Relaxed crystal structures

As4S10 (R3c), relaxed in r2SCAN:
{"group": "R3c", "cell": {"a": 13.137, "c": 18.072}, "sites": [["As", "6a", 0, 0, 0.1287], ["As", "18b", 0.1592, -0.0025, 0.963], ["S", "6a", 0, 0, 0.2412], ["S", "18b", 0.3031, -0.0073, 0.9258], ["S", "18b", 0.1636, 0.0058, 0.0869], ["S", "18b", 0.1615, 0.1591, 0.9208]]}
